Relaxed structures: Fm-3m ThGe(100) on I4/m Nb5Te4(110)

9 cells of ThGe(100) on 6 of Nb5Te4(110), with [013] along [1-13]; the film is strained by +2.3% and −4.9% in the plane and +0.5% along its normal. The learned potential PET-MAD placed the film on the substrate, for up to three pairs of terminations. DFT then relaxed up to 6 Å on each side of the interface, with the rest of the substrate held and the rest of the film rigid, and the same atoms of each slab alone.

The interface (36 Ge, 60 Nb, 48 Te and 36 Th atoms), relaxed in r2SCAN+rVV10:
180
Lattice="5.527 7.309 0 -16.5809 7.309 0 0 0 38.4" pbc="T T F"
Te -1.842 1.659 7.208
Te -14.739 8.968 7.208
Te -11.054 8.968 7.208
Te -7.369 8.968 7.208
Te -3.685 8.968 7.208
Te 0 8.968 7.208
Nb -12.898 6.927 7.906
Nb -9.214 6.927 7.906
Nb -5.529 6.927 7.906
Nb -1.844 6.927 7.906
Nb 1.84 6.927 7.906
Nb -11.056 14.236 7.906
Te -7.37 4.812 7.971
Te -3.686 4.812 7.971
Te -0.001 4.812 7.971
Te -12.897 12.121 7.971
Te -9.213 12.121 7.971
Te -5.528 12.121 7.971
Nb -3.685 2.356 9.329
Nb 0 2.356 9.329
Nb -12.897 9.665 9.329
Nb -9.212 9.665 9.329
Nb -5.527 9.665 9.329
Nb -1.843 9.665 9.329
Nb -14.739 7.412 9.85
Nb -11.054 7.412 9.85
Nb -7.369 7.412 9.85
Nb -3.685 7.412 9.85
Nb 0 7.412 9.85
Nb 3.685 7.412 9.85
Nb -9.21 5.101 10.185
Nb -5.526 5.101 10.185
Nb -1.841 5.101 10.185
Nb 1.843 5.101 10.185
Nb -11.053 12.41 10.185
Nb -7.368 12.41 10.185
Te -5.527 2.594 11.487
Te -1.842 2.594 11.487
Te 1.843 2.594 11.487
Te -11.054 9.903 11.487
Te -7.369 9.903 11.487
Te -3.684 9.903 11.487
Nb 0 0.502 11.992
Nb -12.896 7.811 11.992
Nb -9.212 7.811 11.992
Nb -5.527 7.811 11.992
Nb -1.842 7.811 11.992
Nb 1.842 7.811 11.992
Te -11.054 5.667 12.273
Te -7.369 5.667 12.273
Te -3.685 5.667 12.273
Te 0 5.667 12.273
Te 3.685 5.667 12.273
Te -9.212 12.976 12.273
Te -3.685 1.642 14.523
Te 0 1.642 14.523
Te -12.896 8.951 14.523
Te -9.212 8.951 14.523
Te -5.527 8.951 14.523
Te -1.842 8.95 14.523
Nb -14.739 6.807 14.804
Nb -11.054 6.807 14.804
Nb -7.369 6.807 14.804
Nb -3.685 6.807 14.804
Nb 0 6.807 14.804
Nb 3.685 6.807 14.804
Te -1.862 4.727 15.325
Te 1.835 4.697 15.335
Te -11.065 12.008 15.284
Te -9.186 4.764 15.371
Te -5.529 4.769 15.416
Te -7.373 12.047 15.486
Nb -1.871 2.205 16.584
Nb -14.774 9.477 16.613
Nb -11.119 9.514 16.622
Nb -3.64 9.547 16.582
Nb 0.058 9.536 16.561
Nb -7.363 9.476 16.653
Nb 1.844 7.212 16.966
Nb -12.974 7.252 17.046
Nb -9.197 7.315 17.033
Nb -5.482 7.318 17.028
Nb -1.797 7.319 17.005
Nb -11.099 14.546 17.035
Nb -0.049 4.948 17.431
Nb 3.712 4.918 17.423
Nb -3.63 5.137 17.488
Nb -10.932 5.161 17.518
Nb -9.427 12.239 17.496
Nb -7.374 5.125 17.552
Te -0.111 2.406 18.819
Te -3.672 2.709 18.803
Te -12.99 9.781 18.828
Te -1.732 9.835 18.752
Te -5.393 9.993 18.76
Te -9.329 9.683 18.853
Nb -14.753 7.622 19.238
Nb 3.332 7.739 19.234
Nb -3.699 7.847 19.232
Nb 0.278 7.798 19.192
Nb -7.116 7.916 19.209
Nb -11.32 7.618 19.279
Te -7.447 12.725 19.433
Te 1.759 5.455 19.47
Te -1.776 5.753 19.479
Te -5.463 5.665 19.597
Te -9.069 5.902 19.645
Te -11.214 12.959 19.566
Ge 1.598 8.12 21.759
Ge -2.869 8.876 21.949
Th -5.818 3.217 22.009
Ge -16.056 7.481 22.038
Ge -7.012 9.662 21.982
Th -4.626 11.354 22.036
Th -1.427 2.501 22.071
Ge -11.874 6.666 22.123
Th -9.438 8.157 22.105
Th -8.857 12.286 22.144
Ge 0.981 4.159 22.188
Th 3.496 5.749 22.201
Th -13.661 9.068 22.161
Ge -11.233 10.627 22.181
Ge -3.36 4.772 22.259
Ge -7.667 5.561 22.301
Th -0.949 6.551 22.325
Th -5.243 7.244 22.311
Ge -1.474 2.489 25.113
Ge -5.79 3.296 25.078
Th -11.926 6.56 25.123
Th -16.208 7.39 25.11
Th 1.593 8.2 25.09
Th -2.72 9.001 25.096
Th -7.036 9.807 25.114
Ge -4.578 11.42 25.086
Ge -8.845 12.252 25.138
Th 0.982 4.13 25.184
Th -3.321 4.931 25.193
Th -7.653 5.746 25.207
Ge 3.441 5.774 25.164
Ge -0.854 6.577 25.237
Ge -5.18 7.376 25.249
Ge -9.473 8.179 25.161
Ge -13.763 9.016 25.171
Th -11.301 10.614 25.177
Th -1.482 2.5 28.173
Th -5.78 3.312 28.173
Ge 0.971 4.127 28.183
Ge -3.328 4.939 28.183
Th 3.431 5.748 28.173
Ge -7.627 5.751 28.183
Ge -11.925 6.563 28.183
Th -0.867 6.56 28.173
Ge -16.224 7.375 28.183
Th -5.166 7.373 28.173
Th -9.465 8.185 28.173
Ge 1.585 8.187 28.183
Th -13.764 8.997 28.173
Ge -2.714 8.999 28.183
Ge -7.012 9.812 28.183
Ge -11.311 10.624 28.183
Th -4.552 11.433 28.173
Th -8.851 12.245 28.173
Th 0.975 4.121 31.124
Th -3.324 4.934 31.124
Th -7.623 5.746 31.124
Th -11.921 6.558 31.124
Th -16.22 7.37 31.124
Th 1.589 8.182 31.124
Th -2.71 8.994 31.124
Th -7.009 9.806 31.124
Th -11.307 10.618 31.124
Ge -1.481 2.497 31.325
Ge -5.78 3.309 31.325
Ge 3.432 5.745 31.325
Ge -0.867 6.557 31.325
Ge -5.166 7.369 31.325
Ge -9.464 8.181 31.325
Ge -13.763 8.994 31.325
Ge -4.552 11.43 31.325
Ge -8.85 12.242 31.325

The strained slab of Fm-3m ThGe(100) alone (36 Ge and 36 Th atoms), relaxed in r2SCAN+rVV10:
72
Lattice="5.527 7.309 0 -16.5809 7.309 0 0 0 22.4" pbc="T T F"
Ge 0.881 4.207 6.598
Ge -3.417 5.02 6.598
Ge -7.716 5.832 6.598
Ge -12.015 6.644 6.598
Ge -16.314 7.456 6.598
Ge 1.495 8.268 6.598
Ge -2.803 9.08 6.598
Ge -7.102 9.892 6.598
Ge -11.401 10.704 6.598
Th -1.575 2.583 6.73
Th -5.874 3.395 6.729
Th 3.338 5.831 6.73
Th -0.961 6.644 6.73
Th -5.26 7.456 6.73
Th -9.558 8.268 6.73
Th -13.857 9.08 6.729
Th -4.645 11.516 6.73
Th -8.944 12.328 6.73
Ge -1.575 2.583 9.684
Ge -5.873 3.395 9.684
Th 0.882 4.207 9.668
Th -3.417 5.019 9.668
Th -7.716 5.831 9.668
Ge 3.338 5.831 9.684
Th -12.014 6.643 9.668
Ge -0.96 6.644 9.684
Th -16.313 7.455 9.668
Ge -5.259 7.455 9.684
Ge -9.558 8.268 9.684
Th 1.496 8.267 9.668
Ge -13.857 9.08 9.684
Th -2.803 9.079 9.668
Th -7.101 9.892 9.668
Th -11.4 10.704 9.668
Ge -4.645 11.516 9.684
Ge -8.944 12.328 9.684
Th -1.573 2.581 12.701
Th -5.872 3.393 12.701
Ge 0.88 4.208 12.711
Ge -3.419 5.021 12.711
Ge -7.718 5.833 12.711
Th 3.34 5.83 12.701
Ge -12.017 6.645 12.711
Th -0.959 6.642 12.701
Ge -16.315 7.457 12.711
Th -5.257 7.454 12.701
Th -9.556 8.266 12.701
Ge 1.494 8.269 12.711
Th -13.855 9.078 12.701
Ge -2.805 9.081 12.711
Ge -7.104 9.893 12.711
Ge -11.402 10.705 12.711
Th -4.643 11.515 12.701
Th -8.942 12.327 12.701
Th 0.884 4.203 15.652
Th -3.415 5.015 15.652
Th -7.714 5.827 15.652
Th -12.013 6.639 15.652
Th -16.311 7.451 15.652
Th 1.498 8.264 15.652
Th -2.801 9.076 15.652
Th -7.1 9.888 15.652
Th -11.399 10.7 15.652
Ge -1.572 2.578 15.853
Ge -5.871 3.39 15.853
Ge 3.341 5.827 15.853
Ge -0.958 6.639 15.853
Ge -5.257 7.451 15.853
Ge -9.556 8.263 15.853
Ge -13.854 9.075 15.853
Ge -4.643 11.511 15.853
Ge -8.942 12.324 15.853
